Relaxed structures from a DFT study of interstitial F in amorphous InGaZnO4 of low density (4.75 g/cm³)

They can include metastable forms and reference structures, such as a clean host or a free molecule. Learned potentials proposed many of the starting structures, and made any amorphous part.

A periodic cell (FGa24In24O96Zn24, charge -1), relaxed in r2SCAN:
169
Lattice="13.9184 0 0 0 13.9184 0 0 0 13.9184" pbc="T T T"
O 4.118 0.596 0.077
O 6.359 2.219 0.085
O 1.433 6.214 0.298
In 0.093 4.46 0.431
Ga 10.294 10.742 0.445
O 12.207 11.505 0.464
O 9.767 12.569 0.522
O 0.612 0.276 0.681
O 13.225 8.685 0.73
O 5.838 12.03 0.715
In 0.332 10.5 0.805
O 9.008 2.653 0.949
In 6.043 0.211 0.987
O 11.483 0.729 1.016
O 6.639 5.172 1.112
In 6.901 10.349 1.25
O 10.376 7.113 1.283
O 12.884 2.954 1.436
Zn 7.313 3.39 1.534
Ga 13.217 1.158 1.605
O 4.576 7.749 1.694
In 10.816 2.828 1.873
In 0.543 7.352 1.853
O 7.402 8.456 1.889
O 13.354 5.634 1.992
O 2.415 12.369 1.954
Zn 9.743 13.88 1.958
O 1.867 9.106 2.135
O 10.338 10.068 2.195
O 7.765 0.332 2.333
Zn 11.588 5.99 2.351
Zn 11.97 11.422 2.436
In 6.315 6.724 2.454
In 9.28 8.057 2.754
Ga 3.565 8.77 2.788
O 13.827 11.102 2.766
O 7.783 11.416 2.947
Ga 3.869 12.208 3.05
O 5.258 13.368 3.041
O 10.673 4.447 3.126
O 10.67 12.548 3.225
O 13.436 0.58 3.318
O 4.532 10.422 3.285
O 7.278 3.221 3.445
O 10.316 1.382 3.463
In 0.824 12.885 3.533
Ga 6.998 12.966 3.517
O 8.201 6.267 3.612
Ga 9.465 11.06 3.7
O 13.878 7.937 3.834
Zn 0.768 9.642 3.769
O 5.429 5.689 4.039
O 10.872 6.994 4.027
In 8.367 1.65 4.146
Ga 9.767 5.499 4.287
O 9.079 9.3 4.374
O 3.549 8.127 4.52
O 2.715 12.668 4.519
In 11.726 13.873 4.514
Zn 12.215 8.124 4.696
In 7.049 4.643 4.92
Ga 5.242 9.929 4.982
O 7.546 13.834 5.018
O 13.327 12.588 5.105
O 6.291 8.41 5.262
O 1.306 10.273 5.51
O 9.846 11.517 5.466
O 6.783 10.891 5.583
In 4.985 6.778 5.732
Ga 7.867 9.294 5.726
O 9.086 4.755 5.795
O 12.087 9.551 5.91
Ga 2.642 11.569 5.953
O 7.594 2.425 6.099
O 3.989 10.348 6.231
Zn 13.384 11.026 6.182
O 10.744 0.416 6.259
In 2.52 8.675 6.302
Ga 10.546 10.223 6.587
O 6.327 5.474 6.709
Zn 9.633 12.865 6.834
In 6.784 0.661 6.875
O 5.271 13.004 6.945
O 9.041 9.244 7.139
O 3.721 7.292 7.237
Ga 6.644 11.777 7.198
In 8.852 3.479 7.38
O 2.299 12.144 7.639
O 7.947 13.009 7.678
Zn 11.275 1.033 7.934
O 13.617 11.183 8.057
O 10.565 11.412 8.085
Zn 3.849 13.12 8.131
O 1.923 9.089 8.255
O 10.25 2.509 8.43
O 6.897 10.524 8.505
Zn 6.444 5.385 8.592
Ga 1.366 10.792 8.639
O 6.031 1.213 8.712
Zn 8.868 10.371 8.786
Zn 3.577 8.263 9.002
Zn 12.263 12.117 9.034
O 7.731 3.735 9.114
O 12.287 0.189 9.248
O 5.092 4.173 9.379
Ga 6.221 2.776 9.637
O 3.623 13.883 9.825
O 7.224 6.487 10.018
O 4.245 9.88 9.952
O 4.452 6.958 10.116
Ga 5.933 10.514 10.065
Zn 5.657 0.002 10.22
O 0.581 2.1 10.277
Zn 9.84 2.904 10.278
Zn 2.376 1.331 10.387
O 1.71 11.078 10.42
Ga 12.77 1.406 10.539
O 9.967 4.939 10.528
O 9.515 9.947 10.515
O 12.529 11.207 10.764
O 11.774 2.895 10.874
In 3.961 5.019 10.855
O 6.11 12.171 10.854
O 1.995 5.642 10.977
Ga 5.959 7.501 10.956
Zn 2.68 12.625 10.986
Ga 8.418 5.657 11.115
O 6.748 9.156 11.059
O 3.114 2.927 11.19
O 5.913 1.785 11.261
Ga 10.874 10.858 11.321
In 1.114 3.795 11.392
Zn 3.22 10.049 11.63
Zn 0.23 10.637 11.607
In 11.7 4.86 11.666
O 8.945 2.054 11.803
O 13.905 8.676 11.933
O 10.255 12.503 11.863
O 1.983 0.229 12.094
In 8.549 9.04 12.11
O 12.924 0.546 12.199
O 7.6 4.499 12.314
O 13.619 5.05 12.31
In 1.375 7.117 12.337
O 8.771 7.022 12.447
Ga 7.343 1.576 12.485
O 11.583 6.941 12.464
O 3.696 11.808 12.451
O 2.943 8.459 12.612
O 5.766 6.938 12.709
Zn 5.59 12.044 12.736
In 4.373 2.325 12.844
O 4.645 4.396 12.774
O 10.9 9.655 12.869
Zn 8.594 12.553 12.882
Ga 0.605 1.099 12.954
Ga 12.407 8.459 12.986
O 7.136 13.726 12.969
Zn 9.153 3.471 13.142
O 1.106 11.465 13.184
O 1.067 2.855 13.301
Ga 6.202 5.238 13.279
In 11.591 13.288 13.332
O 10.61 4.663 13.508
Ga 10.16 6.467 13.552
F 5.593 9.652 13.588
O 8.45 10.465 13.627
Zn 4.435 8.003 13.703
In 2.558 12.98 13.875

A periodic cell (FGa24In24O96Zn24, charge -1), relaxed in HSE06:
169
Lattice="13.9184 0 0 0 13.9184 0 0 0 13.9184" pbc="T T T"
O 4.131 0.599 0.049
O 6.373 2.214 0.068
O 1.408 6.218 0.287
In 0.065 4.464 0.424
Ga 10.314 10.742 0.449
O 12.211 11.524 0.486
O 9.776 12.563 0.538
O 0.604 0.299 0.692
O 13.247 8.697 0.714
O 5.911 12.031 0.688
In 0.312 10.519 0.805
In 6.052 0.207 0.95
O 11.486 0.725 1.046
O 9.025 2.71 0.978
O 6.609 5.175 1.111
In 6.945 10.35 1.24
O 10.364 7.094 1.297
O 12.862 2.962 1.456
Zn 7.303 3.401 1.546
Ga 13.217 1.175 1.625
O 4.581 7.763 1.704
In 0.536 7.354 1.841
In 10.809 2.817 1.931
O 7.404 8.456 1.894
O 2.411 12.393 1.948
O 13.344 5.646 1.968
Zn 9.746 13.862 1.983
O 1.869 9.085 2.141
O 10.336 10.072 2.201
O 7.753 0.336 2.314
Zn 11.582 5.976 2.377
In 6.309 6.729 2.44
Zn 11.966 11.416 2.457
In 9.274 8.043 2.755
Ga 3.559 8.758 2.806
O 13.837 11.106 2.762
O 7.779 11.422 2.949
O 5.242 13.354 2.997
Ga 3.85 12.207 3.053
O 10.69 4.435 3.179
O 13.44 0.585 3.333
O 4.501 10.421 3.313
O 10.671 12.542 3.259
O 10.289 1.375 3.493
O 7.256 3.222 3.465
In 0.817 12.887 3.535
Ga 6.977 12.973 3.484
O 8.201 6.254 3.6
Ga 9.452 11.049 3.708
O 13.866 7.924 3.817
Zn 0.763 9.626 3.755
O 5.431 5.712 4.028
O 10.859 6.991 4.046
In 8.332 1.643 4.141
Ga 9.761 5.501 4.306
O 9.046 9.287 4.36
O 3.517 8.097 4.524
O 2.697 12.658 4.516
In 11.738 13.87 4.523
Zn 12.228 8.091 4.724
In 7.039 4.669 4.905
Ga 5.241 9.937 4.995
O 7.486 13.845 4.989
O 13.326 12.571 5.089
O 6.268 8.41 5.284
O 1.301 10.248 5.503
O 9.823 11.477 5.476
O 6.78 10.874 5.603
In 4.965 6.774 5.723
Ga 7.859 9.28 5.731
O 9.054 4.778 5.808
O 12.081 9.531 5.925
Ga 2.622 11.549 5.941
O 7.628 2.39 6.104
O 3.969 10.335 6.222
Zn 13.382 11.012 6.183
O 10.805 0.371 6.284
In 2.517 8.666 6.302
Ga 10.538 10.193 6.593
O 6.293 5.462 6.69
Zn 9.667 12.839 6.847
In 6.781 0.655 6.867
O 5.282 12.998 6.967
O 9.039 9.208 7.137
O 3.702 7.276 7.223
Ga 6.665 11.785 7.201
In 8.849 3.479 7.364
O 2.294 12.136 7.621
O 7.962 13.026 7.647
Zn 11.312 1.086 7.929
O 13.629 11.194 8.053
O 10.568 11.383 8.083
Zn 3.822 13.142 8.105
O 1.921 9.086 8.245
O 10.269 2.553 8.403
O 6.92 10.543 8.514
Zn 6.435 5.373 8.581
Ga 1.37 10.787 8.633
O 6.013 1.21 8.691
Zn 8.885 10.338 8.792
Zn 3.576 8.24 8.994
Zn 12.276 12.126 9.036
O 7.714 3.721 9.076
O 12.295 0.208 9.253
O 5.077 4.161 9.371
Ga 6.209 2.769 9.609
O 3.599 13.885 9.813
O 4.261 9.848 9.95
O 7.224 6.479 10.015
O 4.455 6.935 10.119
Ga 5.936 10.506 10.055
Zn 5.635 0.007 10.208
O 0.573 2.116 10.296
Zn 9.847 2.931 10.261
Zn 2.367 1.34 10.399
O 1.724 11.075 10.41
O 9.973 4.969 10.511
O 9.528 9.956 10.536
Ga 12.765 1.416 10.553
In 3.955 5.004 10.845
O 12.534 11.196 10.754
O 6.075 12.164 10.842
O 11.77 2.907 10.862
Ga 5.959 7.492 10.948
O 1.999 5.631 11.002
O 6.754 9.146 11.045
Zn 2.676 12.63 10.995
Ga 8.433 5.683 11.119
O 5.918 1.791 11.243
O 3.107 2.926 11.218
Ga 10.891 10.862 11.34
In 1.112 3.797 11.411
In 11.696 4.87 11.649
Zn 3.227 10.048 11.619
Zn 0.241 10.636 11.596
O 8.942 2.087 11.797
O 0.016 8.665 11.926
O 10.288 12.506 11.893
O 1.959 0.225 12.103
In 8.541 9.05 12.099
O 12.907 0.569 12.22
O 7.625 4.535 12.326
O 13.6 5.024 12.306
In 1.405 7.125 12.341
O 8.799 7.053 12.437
Ga 7.348 1.584 12.46
O 11.601 6.954 12.463
O 3.682 11.81 12.465
O 2.964 8.455 12.607
O 4.668 4.392 12.747
O 5.778 6.944 12.703
Zn 5.578 12.029 12.727
In 4.397 2.332 12.839
O 10.944 9.673 12.879
Zn 8.616 12.567 12.895
O 7.156 13.739 12.94
Ga 0.594 1.11 12.964
Ga 12.434 8.464 12.971
Zn 9.166 3.484 13.154
O 1.095 11.47 13.193
O 1.043 2.865 13.314
Ga 6.209 5.246 13.271
In 11.598 13.3 13.362
O 10.615 4.69 13.474
Ga 10.181 6.487 13.546
F 5.622 9.654 13.593
O 8.481 10.449 13.623
Zn 4.455 8.011 13.708
In 2.549 12.991 13.874
